Relaxed crystal structures

Sn2WO5 (P21/c), relaxed in r2SCAN+rVV10:
{"group": "P2_1/c", "cell": {"a": 7.943, "b": 13.651, "c": 10.61, "beta": 114.41}, "sites": [["Sn", "4e", 0.059, 0.1501, 0.1083], ["Sn", "4e", 0.1931, 0.0982, 0.7984], ["Sn", "4e", 0.2601, 0.6476, 0.041], ["Sn", "4e", 0.4036, 0.6019, 0.7297], ["W", "4e", 0.2243, 0.168, 0.4626], ["W", "4e", 0.4317, 0.6736, 0.3954], ["O", "4e", 0.0161, 0.2157, 0.4862], ["O", "4e", 0.1479, 0.0587, 0.3755], ["O", "4e", 0.1756, 0.2372, 0.2921], ["O", "4e", 0.2212, 0.7193, 0.4167], ["O", "4e", 0.3082, 0.1134, 0.6507], ["O", "4e", 0.3119, 0.1809, 0.0617], ["O", "4e", 0.3516, 0.5633, 0.3046], ["O", "4e", 0.3741, 0.7419, 0.2206], ["O", "4e", 0.4825, 0.119, 0.9201], ["O", "4e", 0.4856, 0.1773, 0.5161]]}

Pb2WO5 (P21/c), relaxed in r2SCAN+rVV10:
{"group": "P2_1/c", "cell": {"a": 8.083, "b": 13.393, "c": 10.904, "beta": 114.16}, "sites": [["Pb", "4e", 0.051, 0.1497, 0.1072], ["Pb", "4e", 0.1858, 0.0948, 0.8046], ["Pb", "4e", 0.2721, 0.6328, 0.0593], ["Pb", "4e", 0.4057, 0.5876, 0.732], ["W", "4e", 0.2223, 0.1587, 0.464], ["W", "4e", 0.4363, 0.6805, 0.4021], ["O", "4e", 0.0165, 0.2053, 0.4854], ["O", "4e", 0.151, 0.045, 0.3776], ["O", "4e", 0.1721, 0.2308, 0.2995], ["O", "4e", 0.2287, 0.7255, 0.4196], ["O", "4e", 0.2972, 0.102, 0.6441], ["O", "4e", 0.309, 0.1878, 0.0553], ["O", "4e", 0.3628, 0.5663, 0.3132], ["O", "4e", 0.3793, 0.7471, 0.2332], ["O", "4e", 0.4835, 0.1232, 0.9214], ["O", "4e", 0.4776, 0.1667, 0.514]]}

Sn2MoO5 (P21/c), relaxed in r2SCAN+rVV10:
{"group": "P2_1/c", "cell": {"a": 7.888, "b": 13.688, "c": 10.609, "beta": 114.15}, "sites": [["Sn", "4e", 0.0556, 0.1516, 0.1065], ["Sn", "4e", 0.1914, 0.1035, 0.8012], ["Sn", "4e", 0.265, 0.6488, 0.0427], ["Sn", "4e", 0.4065, 0.6034, 0.7327], ["Mo", "4e", 0.2225, 0.165, 0.4616], ["Mo", "4e", 0.4339, 0.6716, 0.3949], ["O", "4e", 0.0145, 0.2153, 0.4857], ["O", "4e", 0.1453, 0.0577, 0.3755], ["O", "4e", 0.1734, 0.2357, 0.291], ["O", "4e", 0.224, 0.7201, 0.4174], ["O", "4e", 0.3036, 0.1128, 0.6506], ["O", "4e", 0.311, 0.1791, 0.0607], ["O", "4e", 0.352, 0.564, 0.3048], ["O", "4e", 0.3775, 0.7415, 0.2211], ["O", "4e", 0.4825, 0.1188, 0.9192], ["O", "4e", 0.4817, 0.1743, 0.5147]]}

Ge2WO5 (P21/c), relaxed in r2SCAN+rVV10:
{"group": "P2_1/c", "cell": {"a": 7.942, "b": 13.578, "c": 10.242, "beta": 114.9}, "sites": [["Ge", "4e", 0.0822, 0.1637, 0.0928], ["Ge", "4e", 0.211, 0.1092, 0.7858], ["Ge", "4e", 0.2841, 0.6621, 0.0315], ["Ge", "4e", 0.4167, 0.6099, 0.7204], ["W", "4e", 0.2238, 0.1664, 0.4498], ["W", "4e", 0.4292, 0.6726, 0.3874], ["O", "4e", 0.0238, 0.2155, 0.481], ["O", "4e", 0.1516, 0.0559, 0.3649], ["O", "4e", 0.1784, 0.2386, 0.2754], ["O", "4e", 0.2267, 0.7196, 0.416], ["O", "4e", 0.3225, 0.1171, 0.6524], ["O", "4e", 0.312, 0.1808, 0.0635], ["O", "4e", 0.3526, 0.5631, 0.296], ["O", "4e", 0.3797, 0.745, 0.2109], ["O", "4e", 0.4739, 0.1195, 0.9148], ["O", "4e", 0.4857, 0.178, 0.5042]]}

Ge2MoO5 (P21/c), relaxed in r2SCAN+rVV10:
{"group": "P2_1/c", "cell": {"a": 7.931, "b": 13.698, "c": 10.231, "beta": 114.98}, "sites": [["Ge", "4e", 0.0809, 0.1651, 0.092], ["Ge", "4e", 0.2071, 0.1144, 0.7871], ["Ge", "4e", 0.2942, 0.6636, 0.0309], ["Ge", "4e", 0.4217, 0.6125, 0.7206], ["Mo", "4e", 0.2193, 0.1652, 0.4489], ["Mo", "4e", 0.433, 0.671, 0.385], ["O", "4e", 0.0216, 0.2157, 0.4799], ["O", "4e", 0.1464, 0.0581, 0.3622], ["O", "4e", 0.1752, 0.239, 0.274], ["O", "4e", 0.2335, 0.7195, 0.4147], ["O", "4e", 0.3171, 0.1175, 0.6523], ["O", "4e", 0.309, 0.1792, 0.0641], ["O", "4e", 0.3563, 0.5648, 0.293], ["O", "4e", 0.3857, 0.7444, 0.2089], ["O", "4e", 0.4702, 0.1191, 0.915], ["O", "4e", 0.4794, 0.1765, 0.5028]]}

Ge2WO5 (P21/c), relaxed in r2SCAN:
{"group": "P2_1/c", "cell": {"a": 8.136, "b": 14.084, "c": 10.259, "beta": 113.67}, "sites": [["Ge", "4e", 0.0788, 0.1689, 0.1007], ["Ge", "4e", 0.2034, 0.1153, 0.791], ["Ge", "4e", 0.3085, 0.6677, 0.0292], ["Ge", "4e", 0.4345, 0.6155, 0.7185], ["W", "4e", 0.217, 0.1692, 0.4566], ["W", "4e", 0.4478, 0.6718, 0.3851], ["O", "4e", 0.0237, 0.2151, 0.4916], ["O", "4e", 0.1499, 0.0633, 0.3712], ["O", "4e", 0.1689, 0.2414, 0.2829], ["O", "4e", 0.2533, 0.7169, 0.4187], ["O", "4e", 0.3138, 0.1218, 0.657], ["O", "4e", 0.3013, 0.1823, 0.0698], ["O", "4e", 0.379, 0.5654, 0.2983], ["O", "4e", 0.3984, 0.7434, 0.2108], ["O", "4e", 0.4567, 0.1231, 0.9163], ["O", "4e", 0.4694, 0.1818, 0.504]]}

Ge2MoO5 (P21/c), relaxed in r2SCAN:
{"group": "P2_1/c", "cell": {"a": 8.126, "b": 14.22, "c": 10.253, "beta": 113.72}, "sites": [["Ge", "4e", 0.0798, 0.1701, 0.1002], ["Ge", "4e", 0.202, 0.1189, 0.7917], ["Ge", "4e", 0.3145, 0.6691, 0.0293], ["Ge", "4e", 0.4371, 0.6185, 0.7193], ["Mo", "4e", 0.2148, 0.1681, 0.4551], ["Mo", "4e", 0.4496, 0.6704, 0.3836], ["O", "4e", 0.0241, 0.2152, 0.4906], ["O", "4e", 0.1469, 0.0652, 0.3691], ["O", "4e", 0.1679, 0.2412, 0.2811], ["O", "4e", 0.258, 0.7169, 0.4182], ["O", "4e", 0.311, 0.122, 0.6568], ["O", "4e", 0.3009, 0.1808, 0.0705], ["O", "4e", 0.3801, 0.5673, 0.2961], ["O", "4e", 0.4016, 0.7429, 0.2092], ["O", "4e", 0.4552, 0.1227, 0.9161], ["O", "4e", 0.4654, 0.1804, 0.5025]]}
